Relaxed structures: Fm-3m RbF(100) on Cmc21 Bi2GeO5(100)

2 cells of RbF(100) on 1 of Bi2GeO5(100), with [010] along [001]; the film is strained by −1.9% and −4.2% in the plane and +1.5% along its normal. The learned potential PET-MAD placed the film on the substrate, for up to three pairs of terminations. DFT then relaxed up to 6 Å on each side of the interface, with the rest of the substrate held and the rest of the film rigid, and the same atoms of each slab alone.

The interface (12 Bi, 14 F, 6 Ge, 30 O and 14 Rb atoms), relaxed in r2SCAN+rVV10:
76
Lattice="5.356 0 0 0 5.4836 0 0 0 56" pbc="T T F"
O 4.488 0.635 6.811
O 1.809 4.865 6.809
Bi 2.648 1.027 7.703
Bi 5.326 4.469 7.698
O 0.733 0.476 9.19
O 3.412 5.013 9.188
O 3.947 2.351 10.022
O 1.27 3.139 10.019
Ge 0.226 1.696 10.309
Ge 2.904 3.795 10.307
O 0.362 1.156 11.956
O 3.04 4.335 11.954
Bi 2.695 1.226 12.954
Bi 0.017 4.258 12.954
O 4.139 0.052 14.224
O 1.461 5.431 14.224
O 1.461 2.69 14.253
O 4.139 2.794 14.253
Bi 0.017 1.516 15.523
Bi 2.695 3.968 15.523
O 3.13 1.806 16.636
O 0.452 3.678 16.636
O 1.132 0.492 18.156
Ge 2.844 1.027 18.156
Ge 0.166 4.457 18.156
O 3.81 4.992 18.156
O 3.13 1.806 19.676
O 0.452 3.678 19.676
Bi 0.017 1.516 20.79
Bi 2.695 3.968 20.79
O 4.139 0.052 22.089
O 1.461 2.69 22.06
O 4.139 2.794 22.06
O 1.461 5.431 22.089
Bi 2.695 1.226 23.359
Bi 0.017 4.258 23.359
O 3.018 4.359 24.341
O 0.36 1.118 24.381
Ge 0.203 1.713 26.002
Ge 2.893 3.823 25.99
O 1.239 3.177 26.244
O 3.925 2.371 26.252
O 3.376 5.011 27.145
O 0.682 0.59 27.23
Bi 5.285 4.427 28.451
Bi 2.608 1.084 28.886
O 1.723 4.832 29.502
O 4.431 0.41 29.62
F 2.484 1.65 31.161
Rb 5.26 1.36 32.019
Rb 2.645 4.269 31.974
F 5.314 4.063 32.412
F 5.258 1.428 34.975
Rb 2.582 1.502 34.977
Rb 5.28 4.179 35.036
F 2.603 4.252 34.978
F 2.597 1.47 37.818
Rb 5.275 1.47 37.818
Rb 2.597 4.212 37.818
F 5.275 4.212 37.818
Rb 2.597 1.47 40.654
F 5.275 1.47 40.654
F 2.597 4.212 40.654
Rb 5.275 4.212 40.654
F 2.597 1.47 43.49
Rb 5.275 1.47 43.49
Rb 2.597 4.212 43.49
F 5.275 4.212 43.49
Rb 2.604 1.478 46.321
Rb 5.282 4.219 46.321
F 5.28 1.476 46.355
F 2.602 4.218 46.355
F 2.594 1.47 49.106
F 5.272 4.212 49.106
Rb 5.273 1.471 49.173
Rb 2.595 4.213 49.173

The strained slab of Fm-3m RbF(100) alone (14 F and 14 Rb atoms), relaxed in r2SCAN+rVV10:
28
Lattice="5.356 0 0 0 5.4836 0 0 0 30.24" pbc="T T F"
Rb 5.279 1.468 6.601
Rb 2.601 4.21 6.601
F 2.6 1.467 6.668
F 5.278 4.209 6.668
F 5.278 1.468 9.424
F 2.6 4.209 9.424
Rb 2.602 1.467 9.455
Rb 5.28 4.209 9.455
F 2.603 1.467 12.284
Rb 5.281 1.467 12.284
Rb 2.603 4.208 12.284
F 5.281 4.208 12.284
Rb 2.603 1.467 15.12
F 5.281 1.467 15.12
F 2.603 4.208 15.12
Rb 5.281 4.208 15.12
F 2.603 1.467 17.956
Rb 5.281 1.467 17.956
Rb 2.603 4.208 17.956
F 5.281 4.208 17.956
Rb 2.61 1.474 20.787
F 5.286 1.473 20.821
F 2.608 4.215 20.821
Rb 5.287 4.216 20.787
F 2.6 1.466 23.572
Rb 5.279 1.467 23.639
Rb 2.601 4.209 23.639
F 5.278 4.208 23.572
